Relaxed point defects in SrSc2Te4 (Pnma)

Each is one defect in a periodic cell, named by the atoms that it adds and removes. Nearby atoms may have rearranged, and its site needn't be the most stable one. Unless it was free, the lattice is the bulk crystal's, which may come from another functional.

Te in place of one Sr atom (Sc24Sr11Te49, charge +2), relaxed in r2SCAN+rVV10:
84
Lattice="0 -12.6878 0 -13.2028 0 0 0 0 -15.3682" pbc="T T T"
Te -11.547 -9.562 -14.857
Te -11.565 -5.291 -14.88
Te -11.536 -1.024 -14.865
Te -7.85 -9.568 -14.206
Te -7.828 -5.288 -14.221
Te -7.83 -1.005 -14.217
Sc -1.101 -9.507 -13.959
Sc -1.093 -1.066 -13.956
Sc -1.116 -5.288 -13.94
Sc -5.823 -11.633 -13.71
Sc -5.887 -7.406 -13.638
Sc -5.891 -3.174 -13.646
Te -3.939 -5.287 -12.952
Te -3.921 -9.547 -12.889
Te -3.909 -1.025 -12.897
Sr -10.06 -7.425 -12.755
Sr -10.056 -3.149 -12.763
Te -10.04 -11.613 -12.359
Te -0.166 -11.627 -12.12
Te -0.417 -7.404 -12.095
Te -0.415 -3.168 -12.096
Te -7.219 -11.618 -11.062
Te -7.03 -7.404 -10.978
Te -7.025 -3.158 -10.98
Sr -3.494 -7.394 -10.35
Sr -3.491 -3.178 -10.352
Sr -3.346 -11.631 -10.326
Te -10.481 -0.936 -10.168
Te -10.496 -9.593 -10.117
Te -10.55 -5.278 -10.139
Sc -12.556 -7.328 -9.441
Sc -12.559 -3.248 -9.433
Sc -12.555 -11.626 -9.314
Sc -7.717 -5.279 -9.152
Sc -7.671 -9.489 -9.077
Sc -7.663 -1.071 -9.081
Te -1.224 -9.489 -8.839
Te -1.276 -5.287 -8.823
Te -1.214 -1.075 -8.839
Te -4.95 -9.554 -8.214
Te -4.978 -5.287 -8.181
Te -4.939 -1.018 -8.211
Te -8.236 -11.626 -7.175
Te -8.276 -7.397 -7.208
Te -8.273 -3.157 -7.213
Te -11.966 -7.417 -6.609
Te -11.973 -3.166 -6.604
Te -11.966 -11.637 -6.531
Sc -5.49 -11.629 -6.211
Sc -5.493 -7.404 -6.243
Sc -5.491 -3.17 -6.246
Sc -0.716 -9.517 -5.966
Sc -0.711 -5.288 -5.971
Sc -0.72 -1.063 -5.966
Te -2.664 -11.63 -5.277
Te -2.675 -7.403 -5.292
Te -2.676 -3.176 -5.293
Sr -9.744 -9.515 -5.005
Sr -9.76 -5.284 -5.015
Sr -9.746 -1.06 -4.998
Te -6.193 -9.503 -4.39
Te -6.219 -5.284 -4.41
Te -6.199 -1.071 -4.395
Te -12.797 -9.514 -3.299
Te -12.794 -5.303 -3.312
Te -12.802 -1.078 -3.299
Sr -3.145 -9.515 -2.669
Sr -3.157 -5.292 -2.672
Sr -3.145 -1.059 -2.673
Te -9.274 -11.631 -2.414
Te -9.267 -7.405 -2.402
Te -9.273 -3.175 -2.402
Sc -7.327 -9.528 -1.708
Sc -7.321 -5.288 -1.699
Sc -7.331 -1.051 -1.716
Sc -12.092 -11.636 -1.454
Sc -12.078 -7.411 -1.454
Sc -12.091 -3.178 -1.453
Te -5.365 -11.638 -1.164
Te -5.383 -7.42 -1.109
Te -5.386 -3.163 -1.117
Te -1.649 -11.632 -0.499
Te -1.64 -7.413 -0.505
Te -1.641 -3.169 -0.505

Te in place of one Sr atom (Sc24Sr11Te49, charge -2), loosely relaxed in r2SCAN+rVV10:
84
Lattice="0 -12.6878 0 -13.2028 0 0 0 0 -15.3682" pbc="T T T"
Te -11.542 -9.542 -14.913
Te -11.56 -5.295 -14.896
Te -11.562 -1.036 -14.95
Te -7.823 -9.504 -14.274
Te -7.838 -5.274 -14.287
Te -7.805 -1.009 -14.305
Sc -1.079 -9.51 -13.964
Sc -1.114 -5.282 -13.954
Sc -1.088 -1.009 -13.967
Sc -5.897 -11.594 -13.676
Sc -5.895 -7.399 -13.719
Sc -5.918 -3.116 -13.708
Te -3.909 -9.474 -13.036
Te -3.935 -5.255 -12.98
Te -3.924 -1.056 -13.005
Sr -10.066 -3.121 -12.801
Sr -10.061 -7.53 -12.723
Te -0.5 -11.601 -12.112
Te -0.409 -7.391 -12.1
Te -0.387 -3.145 -12.106
Te -10.078 -0.163 -11.386
Te -6.677 -11.491 -10.951
Te -6.994 -7.351 -11.018
Te -7.06 -3.14 -11.018
Sr -3.39 -11.611 -10.381
Sr -3.472 -7.424 -10.412
Sr -3.49 -3.14 -10.38
Te -10.576 -5.281 -10.169
Te -10.483 -9.392 -9.975
Sc -12.269 -11.679 -9.582
Sc -12.479 -7.443 -9.408
Sc -12.717 -3.398 -9.398
Sc -7.832 -0.936 -9.299
Sc -7.646 -9.468 -9.174
Sc -7.75 -5.251 -9.161
Te -10.678 -1.441 -9.054
Te -1.167 -9.565 -8.874
Te -1.237 -1.064 -8.859
Te -1.351 -5.408 -8.762
Te -4.894 -9.465 -8.161
Te -4.988 -5.266 -8.234
Te -5.008 -1.034 -8.244
Te -8.219 -11.57 -7.228
Te -8.222 -7.363 -7.201
Te -8.148 -3.171 -7.164
Te -12.006 -11.584 -6.585
Te -11.976 -7.374 -6.552
Te -12.003 -3.193 -6.532
Sc -5.479 -11.617 -6.284
Sc -5.488 -7.369 -6.256
Sc -5.429 -3.139 -6.275
Sc -0.72 -9.497 -6.018
Sc -0.728 -1.011 -6.011
Sc -0.725 -5.316 -5.935
Te -2.671 -11.611 -5.285
Te -2.675 -7.391 -5.254
Te -2.642 -3.155 -5.266
Sr -9.757 -9.498 -5.071
Sr -9.722 -5.266 -5.05
Sr -9.733 -1.022 -5.076
Te -6.186 -9.497 -4.423
Te -6.154 -5.252 -4.411
Te -6.169 -1.034 -4.429
Te -12.802 -9.51 -3.339
Te -12.785 -5.287 -3.303
Te -12.797 -1.046 -3.342
Sr -3.144 -9.5 -2.674
Sr -3.131 -5.264 -2.669
Sr -3.136 -1.037 -2.679
Te -9.252 -11.61 -2.479
Te -9.261 -7.388 -2.469
Te -9.265 -3.145 -2.471
Sc -7.316 -5.267 -1.757
Sc -7.303 -9.501 -1.719
Sc -7.299 -1.038 -1.737
Sc -12.069 -11.62 -1.473
Sc -12.093 -3.14 -1.459
Sc -12.082 -7.438 -1.45
Te -5.353 -11.613 -1.176
Te -5.355 -7.367 -1.187
Te -5.362 -3.163 -1.18
Te -1.632 -11.611 -0.551
Te -1.638 -7.381 -0.535
Te -1.639 -3.161 -0.524

Te in place of one Sr atom (Sc24Sr11Te49, charge -4), loosely relaxed in r2SCAN+rVV10:
84
Lattice="0 -12.6878 0 -13.2028 0 0 0 0 -15.3682" pbc="T T T"
Te -11.642 -9.552 -15.008
Te -11.635 -1.014 -14.989
Te -11.528 -5.286 -14.834
Te -7.827 -9.529 -14.302
Te -7.827 -1.034 -14.3
Te -7.893 -5.284 -14.231
Sc -1.159 -9.528 -13.999
Sc -1.156 -1.046 -14.003
Sc -1.087 -5.284 -13.937
Sc -5.954 -7.395 -13.704
Sc -5.954 -3.171 -13.701
Sc -5.933 -11.627 -13.636
Te -3.986 -9.481 -12.992
Te -3.935 -5.286 -12.959
Te -3.986 -1.087 -12.999
Sr -10.152 -7.996 -12.52
Sr -10.136 -2.641 -12.548
Te -0.76 -11.632 -12.168
Te -10.402 -11.567 -12.111
Te -0.403 -7.435 -12.103
Te -0.4 -3.135 -12.108
Te -6.996 -7.419 -10.978
Te -6.997 -3.166 -10.976
Te -6.858 -11.638 -10.9
Sr -3.486 -11.63 -10.356
Sr -3.41 -7.423 -10.373
Sr -3.407 -3.144 -10.376
Te -10.543 -5.284 -10.227
Sc -12.123 -11.622 -9.904
Te -10.457 -9.244 -9.469
Te -10.449 -1.319 -9.524
Sc -12.499 -7.353 -9.363
Sc -12.501 -3.206 -9.366
Sc -7.77 -5.291 -9.163
Sc -7.632 -9.513 -9.089
Sc -7.625 -1.072 -9.088
Te -1.148 -9.561 -8.918
Te -1.148 -1.003 -8.916
Te -1.286 -5.279 -8.801
Te -4.983 -5.286 -8.223
Te -4.881 -9.497 -8.138
Te -4.874 -1.081 -8.136
Te -8.152 -11.634 -7.142
Te -8.169 -7.354 -7.124
Te -8.17 -3.218 -7.126
Te -11.959 -11.636 -6.682
Te -12.006 -7.347 -6.505
Te -11.994 -3.227 -6.513
Sc -5.425 -11.636 -6.217
Sc -5.439 -7.379 -6.227
Sc -5.437 -3.195 -6.225
Sc -0.677 -9.542 -6.061
Sc -0.674 -1.041 -6.062
Sc -0.725 -5.288 -5.974
Te -2.625 -11.636 -5.269
Te -2.648 -7.415 -5.265
Te -2.647 -3.159 -5.264
Sr -9.8 -9.525 -5.101
Sr -9.797 -1.048 -5.094
Sr -9.766 -5.286 -5.011
Te -6.158 -9.512 -4.4
Te -6.154 -5.286 -4.366
Te -6.163 -1.066 -4.398
Te -12.813 -9.492 -3.36
Te -12.808 -1.097 -3.362
Te -12.815 -5.275 -3.296
Sr -3.148 -9.506 -2.691
Sr -3.139 -5.281 -2.689
Sr -3.146 -1.065 -2.691
Te -9.273 -11.629 -2.5
Te -9.272 -7.411 -2.46
Te -9.269 -3.167 -2.46
Sc -7.319 -9.525 -1.722
Sc -7.329 -5.292 -1.682
Sc -7.322 -1.059 -1.72
Sc -12.13 -11.638 -1.535
Sc -12.113 -7.383 -1.432
Sc -12.097 -3.187 -1.419
Te -5.377 -11.639 -1.153
Te -5.37 -7.393 -1.168
Te -5.37 -3.183 -1.166
Te -1.689 -11.63 -0.611
Te -1.68 -7.371 -0.534
Te -1.67 -3.2 -0.533

Te in place of one Sr atom (Sc24Sr11Te49, charge +1, atomic moments summing to 0.6 μB), relaxed in r2SCAN+rVV10:
84
Lattice="0 -12.6878 0 -13.2028 0 0 0 0 -15.3682" pbc="T T T"
Te -11.552 -9.538 -14.914
Te -11.553 -5.292 -14.867
Te -11.543 -1.051 -14.922
Te -7.821 -9.544 -14.252
Te -7.802 -1.034 -14.256
Te -7.831 -5.289 -14.22
Sc -1.08 -9.509 -13.965
Sc -1.069 -1.061 -13.961
Sc -1.101 -5.287 -13.93
Sc -5.851 -11.632 -13.716
Sc -5.885 -7.407 -13.655
Sc -5.884 -3.174 -13.666
Te -3.93 -5.29 -12.954
Te -3.924 -9.554 -12.902
Te -3.91 -1.022 -12.91
Sr -10.071 -7.496 -12.721
Sr -10.064 -3.089 -12.729
Te -10.011 -11.612 -12.357
Te -0.146 -11.625 -12.131
Te -0.397 -7.414 -12.091
Te -0.399 -3.159 -12.091
Te -7.302 -11.62 -11.071
Te -7.037 -7.416 -10.982
Te -7.029 -3.152 -10.986
Sr -3.478 -7.398 -10.361
Sr -3.475 -3.175 -10.362
Sr -3.322 -11.631 -10.345
Te -10.54 -5.281 -10.146
Te -10.531 -1.005 -9.991
Te -10.544 -9.532 -9.946
Sc -12.528 -7.348 -9.415
Sc -12.524 -3.221 -9.412
Sc -12.537 -11.625 -9.314
Sc -7.72 -5.281 -9.16
Sc -7.71 -9.478 -9.067
Sc -7.704 -1.085 -9.073
Te -1.24 -9.491 -8.83
Te -1.268 -5.282 -8.825
Te -1.232 -1.074 -8.83
Te -4.967 -9.555 -8.235
Te -4.97 -5.285 -8.195
Te -4.959 -1.014 -8.238
Te -8.237 -11.626 -7.157
Te -8.26 -7.38 -7.187
Te -8.265 -3.176 -7.194
Te -11.975 -7.41 -6.577
Te -11.974 -3.17 -6.577
Te -11.979 -11.635 -6.513
Sc -5.486 -7.399 -6.251
Sc -5.488 -3.17 -6.258
Sc -5.489 -11.63 -6.23
Sc -0.722 -9.517 -5.969
Sc -0.715 -5.284 -5.981
Sc -0.723 -1.064 -5.969
Te -2.671 -11.63 -5.276
Te -2.675 -7.4 -5.291
Te -2.681 -3.174 -5.294
Sr -9.749 -9.511 -5.009
Sr -9.767 -5.286 -5.006
Sr -9.753 -1.061 -5.006
Te -6.184 -9.504 -4.406
Te -6.208 -5.281 -4.412
Te -6.188 -1.072 -4.408
Te -12.804 -9.509 -3.307
Te -12.811 -5.295 -3.314
Te -12.807 -1.084 -3.306
Sr -3.141 -9.512 -2.669
Sr -3.149 -5.291 -2.676
Sr -3.141 -1.06 -2.672
Te -9.268 -11.632 -2.435
Te -9.268 -7.402 -2.413
Te -9.269 -3.176 -2.415
Sc -7.317 -9.523 -1.728
Sc -7.319 -5.291 -1.7
Sc -7.319 -1.059 -1.731
Sc -12.092 -11.636 -1.473
Sc -12.096 -3.187 -1.451
Sc -12.091 -7.399 -1.45
Te -5.36 -11.636 -1.169
Te -5.374 -7.411 -1.127
Te -5.374 -3.174 -1.14
Te -1.647 -11.632 -0.502
Te -1.649 -7.398 -0.499
Te -1.646 -3.178 -0.498

Te in place of one Sr atom (Sc24Sr11Te49, charge -3, atomic moments summing to 0.6 μB), relaxed in r2SCAN+rVV10:
84
Lattice="0 -12.6878 0 -13.2028 0 0 0 0 -15.3682" pbc="T T T"
Te -11.617 -9.52 -15.029
Te -11.607 -1.047 -15.001
Te -11.523 -5.293 -14.836
Te -7.834 -9.516 -14.298
Te -7.835 -1.049 -14.293
Te -7.879 -5.285 -14.226
Sc -1.13 -9.504 -14.01
Sc -1.128 -1.069 -14.011
Sc -1.081 -5.287 -13.934
Sc -5.938 -7.398 -13.695
Sc -5.939 -3.169 -13.694
Sc -5.958 -11.625 -13.649
Te -3.966 -9.514 -12.975
Te -3.929 -5.287 -12.959
Te -3.967 -1.056 -12.977
Sr -10.118 -2.775 -12.588
Sr -10.138 -7.904 -12.539
Te -0.629 -11.631 -12.181
Te -10.496 -11.539 -12.139
Te -0.393 -7.435 -12.097
Te -0.395 -3.141 -12.105
Te -6.996 -7.419 -10.977
Te -6.995 -3.164 -10.976
Te -7.048 -11.625 -10.947
Sr -3.494 -11.63 -10.362
Sr -3.42 -7.424 -10.376
Sr -3.416 -3.146 -10.377
Te -10.541 -5.29 -10.202
Sc -12.17 -11.616 -9.773
Te -10.466 -1.312 -9.574
Te -10.46 -9.251 -9.478
Sc -12.503 -7.353 -9.354
Sc -12.506 -3.21 -9.363
Sc -7.751 -5.288 -9.159
Sc -7.641 -9.5 -9.076
Sc -7.648 -1.072 -9.086
Te -1.157 -9.565 -8.91
Te -1.155 -0.995 -8.909
Te -1.287 -5.281 -8.803
Te -4.889 -9.508 -8.158
Te -4.97 -5.285 -8.219
Te -4.893 -1.069 -8.166
Te -8.159 -11.632 -7.138
Te -8.172 -7.353 -7.123
Te -8.175 -3.213 -7.131
Te -11.964 -11.639 -6.662
Te -12.01 -7.351 -6.501
Te -11.993 -3.221 -6.515
Sc -5.431 -11.636 -6.221
Sc -5.439 -7.383 -6.232
Sc -5.44 -3.188 -6.233
Sc -0.686 -9.541 -6.046
Sc -0.729 -5.285 -5.976
Sc -0.683 -1.045 -6.049
Te -2.629 -11.635 -5.271
Te -2.649 -7.415 -5.269
Te -2.651 -3.158 -5.267
Sr -9.789 -9.525 -5.091
Sr -9.785 -1.047 -5.08
Sr -9.762 -5.286 -5.013
Te -6.157 -9.512 -4.401
Te -6.152 -5.284 -4.374
Te -6.16 -1.067 -4.397
Te -12.808 -9.5 -3.355
Te -12.807 -1.094 -3.355
Te -12.82 -5.275 -3.305
Sr -3.144 -9.511 -2.688
Sr -3.148 -5.283 -2.693
Sr -3.141 -1.061 -2.689
Te -9.264 -11.629 -2.488
Te -9.267 -7.408 -2.46
Te -9.265 -3.171 -2.457
Sc -7.314 -9.523 -1.724
Sc -7.321 -5.292 -1.689
Sc -7.318 -1.061 -1.72
Sc -12.112 -11.64 -1.529
Sc -12.106 -7.371 -1.456
Sc -12.092 -3.199 -1.438
Te -5.363 -7.395 -1.161
Te -5.363 -3.18 -1.161
Te -5.374 -11.64 -1.146
Te -1.675 -11.631 -0.591
Te -1.676 -7.371 -0.532
Te -1.664 -3.201 -0.532

Te in place of one Sc atom (Sc23Sr12Te49, charge +1), relaxed in r2SCAN+rVV10:
84
Lattice="0 -12.6878 0 -13.2028 0 0 0 0 -15.3682" pbc="T T T"
Te -11.599 -1.092 -14.851
Te -11.6 -9.482 -14.845
Te -11.548 -5.286 -14.8
Te -7.841 -9.513 -14.231
Te -7.821 -5.283 -14.226
Te -7.839 -1.052 -14.237
Sc -1.143 -9.476 -13.884
Sc -1.141 -5.284 -13.902
Sc -1.14 -1.094 -13.883
Sc -5.898 -11.625 -13.653
Sc -5.885 -3.166 -13.652
Sc -5.887 -7.396 -13.649
Te -3.94 -9.518 -12.942
Te -3.936 -5.282 -12.927
Te -3.938 -1.051 -12.945
Sr -10.062 -11.632 -12.7
Sr -10.016 -7.395 -12.653
Sr -9.996 -3.174 -12.657
Te -0.424 -11.629 -12.079
Te -0.39 -7.395 -12.065
Te -0.382 -3.171 -12.065
Te -7.015 -11.631 -10.978
Te -6.99 -7.403 -10.97
Te -6.986 -3.171 -10.969
Sr -3.471 -11.631 -10.338
Sr -3.457 -7.401 -10.332
Sr -3.452 -3.172 -10.33
Te -10.529 -9.521 -10.096
Te -10.52 -5.281 -10.071
Te -10.528 -1.053 -10.09
Sc -12.482 -11.628 -9.407
Sc -12.475 -7.4 -9.383
Sc -12.475 -3.167 -9.381
Sc -7.705 -9.517 -9.13
Sc -7.693 -5.286 -9.124
Sc -7.701 -1.057 -9.127
Te -1.228 -9.513 -8.836
Te -1.215 -5.286 -8.816
Te -1.226 -1.049 -8.837
Te -4.954 -9.52 -8.172
Te -4.941 -5.29 -8.17
Te -4.951 -1.06 -8.169
Te -8.231 -11.63 -7.191
Te -8.233 -7.394 -7.191
Te -8.235 -3.177 -7.189
Te -11.967 -11.636 -6.543
Te -11.971 -7.413 -6.539
Te -11.982 -3.174 -6.528
Sc -5.484 -11.631 -6.231
Sc -5.486 -7.402 -6.234
Sc -5.484 -3.179 -6.23
Sc -0.727 -9.542 -6.021
Sc -0.717 -5.302 -5.976
Sc -0.731 -1.043 -6.023
Te -2.658 -7.412 -5.267
Te -2.653 -3.169 -5.274
Te -2.652 -11.63 -5.243
Sr -9.701 -9.499 -5.06
Sr -9.704 -1.075 -5.059
Sr -9.728 -5.288 -5.022
Te -6.187 -9.514 -4.384
Te -6.18 -5.292 -4.381
Te -6.181 -1.062 -4.383
Te -12.766 -9.412 -3.321
Te -12.786 -5.289 -3.287
Te -12.762 -1.172 -3.329
Sr -3.172 -9.486 -2.673
Sr -3.139 -5.285 -2.668
Sr -3.167 -1.084 -2.679
Te -9.178 -11.63 -2.5
Te -9.261 -7.396 -2.408
Te -9.258 -3.179 -2.411
Sc -7.294 -9.483 -1.695
Sc -7.314 -5.292 -1.708
Sc -7.29 -1.099 -1.698
Te -12.115 -11.631 -1.556
Sc -12.072 -7.336 -1.389
Sc -12.066 -3.241 -1.386
Te -5.343 -11.635 -1.123
Te -5.357 -7.394 -1.123
Te -5.358 -3.188 -1.126
Te -1.677 -11.628 -0.535
Te -1.644 -7.379 -0.485
Te -1.639 -3.186 -0.489

Te in place of one Sc atom (Sc23Sr12Te49, charge -1), relaxed in r2SCAN+rVV10:
84
Lattice="0 -12.6878 0 -13.2028 0 0 0 0 -15.3682" pbc="T T T"
Te -11.607 -9.533 -14.875
Te -11.593 -5.291 -14.877
Te -11.604 -1.043 -14.878
Te -7.878 -9.526 -14.22
Te -7.857 -5.285 -14.24
Te -7.881 -1.036 -14.224
Sc -1.198 -9.527 -14.003
Sc -1.193 -1.039 -14.005
Sc -1.143 -5.285 -13.927
Sc -5.925 -11.624 -13.659
Sc -5.919 -7.405 -13.661
Sc -5.927 -3.159 -13.659
Te -3.999 -9.495 -12.961
Te -4 -1.075 -12.97
Te -3.965 -5.285 -12.94
Sr -10.086 -7.384 -12.799
Sr -10.087 -3.194 -12.803
Sr -10.205 -11.634 -12.646
Te -0.73 -11.622 -12.291
Te -0.421 -7.417 -12.102
Te -0.418 -3.151 -12.105
Te -6.995 -11.631 -10.96
Te -6.998 -7.396 -10.967
Te -7.006 -3.178 -10.97
Sr -3.444 -11.631 -10.365
Sr -3.409 -7.414 -10.361
Sr -3.414 -3.15 -10.368
Te -10.358 -9.331 -10.109
Te -10.522 -5.291 -10.15
Te -10.351 -1.249 -10.113
Te -12.016 -11.638 -9.594
Sc -12.504 -7.379 -9.416
Sc -12.504 -3.202 -9.414
Sc -7.589 -9.51 -9.086
Sc -7.711 -5.287 -9.119
Sc -7.584 -1.062 -9.084
Te -1.074 -9.605 -8.86
Te -1.075 -0.971 -8.859
Te -1.238 -5.285 -8.814
Te -4.951 -5.283 -8.192
Te -4.858 -9.515 -8.143
Te -4.854 -1.063 -8.143
Te -8.246 -11.63 -7.201
Te -8.197 -7.399 -7.162
Te -8.192 -3.171 -7.162
Te -11.949 -7.394 -6.568
Te -11.949 -3.181 -6.568
Te -11.98 -11.635 -6.176
Sc -5.479 -11.631 -6.201
Sc -5.446 -7.39 -6.221
Sc -5.441 -3.187 -6.214
Sc -0.671 -9.554 -5.973
Sc -0.679 -5.286 -5.968
Sc -0.667 -1.015 -5.968
Te -2.677 -11.628 -5.263
Te -2.635 -7.398 -5.275
Te -2.634 -3.17 -5.269
Sr -9.761 -9.513 -5.002
Sr -9.75 -5.286 -5.027
Sr -9.757 -1.06 -5
Te -6.2 -9.509 -4.384
Te -6.181 -5.289 -4.381
Te -6.202 -1.066 -4.384
Te -12.817 -9.467 -3.261
Te -12.775 -5.29 -3.3
Te -12.819 -1.117 -3.258
Sr -3.153 -9.5 -2.685
Sr -3.157 -5.282 -2.691
Sr -3.152 -1.065 -2.682
Te -9.273 -11.632 -2.407
Te -9.277 -7.398 -2.413
Te -9.275 -3.18 -2.414
Sc -7.332 -9.524 -1.694
Sc -7.327 -5.293 -1.712
Sc -7.331 -1.06 -1.695
Sc -12.114 -11.629 -1.474
Sc -12.119 -7.405 -1.438
Sc -12.109 -3.174 -1.438
Te -5.393 -11.634 -1.131
Te -5.391 -7.406 -1.132
Te -5.393 -3.175 -1.129
Te -1.682 -11.624 -0.636
Te -1.689 -7.362 -0.536
Te -1.681 -3.206 -0.533

Sr in place of one Te atom (Sc24Sr13Te47, charge +2), loosely relaxed in r2SCAN+rVV10:
84
Lattice="0 -12.6878 0 -13.2028 0 0 0 0 -15.3682" pbc="T T T"
Te -11.63 -9.627 -14.934
Te -11.542 -5.286 -14.894
Te -11.629 -0.953 -14.929
Te -7.864 -9.498 -14.333
Te -7.843 -5.288 -14.26
Te -7.856 -1.074 -14.332
Sc -1.19 -9.497 -13.862
Sc -1.095 -5.29 -13.946
Sc -1.187 -1.085 -13.861
Sc -5.891 -11.63 -13.688
Sc -5.889 -7.359 -13.638
Sc -5.888 -3.221 -13.643
Te -3.983 -9.506 -12.927
Te -3.913 -5.287 -12.944
Te -3.985 -1.072 -12.926
Sr -10.084 -7.415 -12.721
Sr -10.082 -3.166 -12.719
Sr -10.104 -11.636 -12.541
Te -0.433 -11.633 -12.068
Te -0.39 -7.407 -12.09
Te -0.39 -3.172 -12.087
Te -7.03 -11.629 -11.028
Te -7.03 -7.417 -11.015
Te -7.028 -3.16 -11.016
Sr -3.458 -11.635 -10.335
Sr -3.449 -7.403 -10.343
Sr -3.45 -3.176 -10.34
Te -10.539 -9.502 -10.077
Te -10.535 -5.289 -10.13
Te -10.54 -1.077 -10.068
Sc -12.501 -11.63 -9.37
Sc -12.478 -7.394 -9.387
Sc -12.48 -3.184 -9.382
Sc -7.708 -9.521 -9.156
Sc -7.714 -5.285 -9.17
Sc -7.705 -1.055 -9.157
Te -1.224 -9.508 -8.828
Te -1.224 -5.29 -8.837
Te -1.221 -1.062 -8.826
Te -4.955 -9.515 -8.215
Te -4.956 -5.288 -8.223
Te -4.952 -1.066 -8.209
Te -8.202 -11.631 -7.203
Te -8.231 -7.392 -7.225
Te -8.229 -3.18 -7.223
Te -11.947 -11.635 -6.546
Te -11.952 -7.403 -6.544
Te -11.956 -3.172 -6.539
Sc -5.435 -11.633 -6.29
Sc -5.48 -7.386 -6.28
Sc -5.474 -3.194 -6.278
Sc -0.695 -9.519 -6.003
Sc -0.7 -5.287 -6.008
Sc -0.697 -1.052 -6.001
Te -2.645 -11.63 -5.27
Te -2.648 -7.413 -5.304
Te -2.646 -3.163 -5.296
Sr -9.698 -9.494 -5.107
Sr -9.698 -1.079 -5.101
Sr -9.699 -5.287 -5.042
Te -6.185 -9.524 -4.449
Te -6.152 -5.29 -4.405
Te -6.185 -1.056 -4.449
Te -12.741 -9.549 -3.303
Te -12.744 -5.287 -3.324
Te -12.74 -1.024 -3.301
Sr -3.159 -9.494 -2.732
Sr -2.978 -5.29 -2.726
Sr -3.152 -1.079 -2.73
Te -9.257 -7.443 -2.45
Te -9.257 -3.132 -2.447
Sc -7.022 -9.145 -1.773
Sc -7.018 -1.438 -1.778
Sc -7.304 -5.291 -1.746
Sc -12.067 -7.386 -1.477
Sc -12.068 -3.184 -1.479
Sc -12.754 -11.628 -1.387
Te -5.634 -11.635 -1.251
Sr -9.339 -11.646 -1.095
Te -5.186 -7.245 -1.085
Te -5.183 -3.335 -1.093
Te -1.584 -7.43 -0.506
Te -1.581 -3.151 -0.507
Te -2.08 -11.632 -0.365

Sr in place of one Te atom (Sc24Sr13Te47, charge +4), loosely relaxed in r2SCAN+rVV10:
84
Lattice="0 -12.6878 0 -13.2028 0 0 0 0 -15.3682" pbc="T T T"
Te -11.618 -9.651 -14.949
Te -11.513 -5.285 -14.909
Te -11.619 -0.928 -14.942
Te -7.873 -9.478 -14.324
Te -7.829 -5.287 -14.275
Te -7.866 -1.093 -14.326
Sc -1.074 -5.29 -13.96
Sc -1.198 -9.5 -13.855
Sc -1.199 -1.08 -13.851
Sc -5.893 -11.626 -13.671
Sc -5.868 -7.333 -13.607
Sc -5.873 -3.236 -13.61
Te -3.989 -9.507 -12.928
Te -3.893 -5.284 -12.949
Te -3.991 -1.068 -12.927
Sr -10.092 -7.41 -12.7
Sr -10.089 -3.17 -12.7
Sr -10.122 -11.636 -12.481
Te -0.437 -11.631 -12.068
Te -0.381 -7.408 -12.11
Te -0.379 -3.169 -12.109
Te -7.027 -11.63 -11.031
Te -7.018 -7.422 -11.019
Te -7.015 -3.155 -11.017
Sr -3.461 -11.633 -10.317
Sr -3.449 -7.405 -10.326
Sr -3.446 -3.173 -10.324
Te -10.542 -9.498 -10.05
Te -10.533 -5.287 -10.124
Te -10.542 -1.081 -10.045
Sc -12.512 -11.631 -9.373
Sc -12.486 -7.389 -9.401
Sc -12.488 -3.19 -9.399
Sc -7.705 -9.519 -9.165
Sc -7.71 -5.288 -9.199
Sc -7.702 -1.056 -9.164
Te -1.227 -9.506 -8.832
Te -1.234 -5.29 -8.847
Te -1.227 -1.064 -8.831
Te -4.962 -9.518 -8.188
Te -4.96 -5.287 -8.203
Te -4.958 -1.064 -8.183
Te -8.218 -7.374 -7.253
Te -8.218 -3.203 -7.251
Te -8.201 -11.629 -7.209
Te -11.957 -11.635 -6.552
Te -11.982 -7.384 -6.56
Te -11.983 -3.192 -6.559
Sc -5.447 -11.633 -6.274
Sc -5.487 -7.386 -6.272
Sc -5.484 -3.193 -6.27
Sc -0.706 -9.521 -6.013
Sc -0.724 -5.287 -6.019
Sc -0.706 -1.056 -6.014
Te -2.651 -11.632 -5.262
Sr -9.743 -9.428 -5.269
Te -2.654 -7.423 -5.298
Te -2.654 -3.152 -5.29
Sr -9.732 -1.149 -5.271
Sr -9.704 -5.29 -5.091
Te -6.265 -9.527 -4.409
Te -6.16 -5.291 -4.388
Te -6.267 -1.051 -4.411
Te -12.66 -9.581 -3.31
Te -12.71 -5.285 -3.332
Te -12.648 -0.991 -3.313
Sr -3.158 -9.496 -2.748
Sr -2.916 -5.29 -2.741
Sr -3.159 -1.076 -2.745
Te -9.23 -7.493 -2.455
Te -9.231 -3.091 -2.458
Sc -6.962 -9.067 -1.711
Sc -7.294 -5.294 -1.747
Sc -6.965 -1.526 -1.717
Sc -12.068 -7.386 -1.471
Sc -12.069 -3.183 -1.471
Sc -12.826 -11.633 -1.37
Te -5.73 -11.638 -1.266
Te -5.126 -7.209 -1.06
Te -5.125 -3.375 -1.061
Sr -9.333 -11.642 -0.973
Te -1.574 -7.443 -0.518
Te -1.575 -3.137 -0.518
Te -2.143 -11.631 -0.365
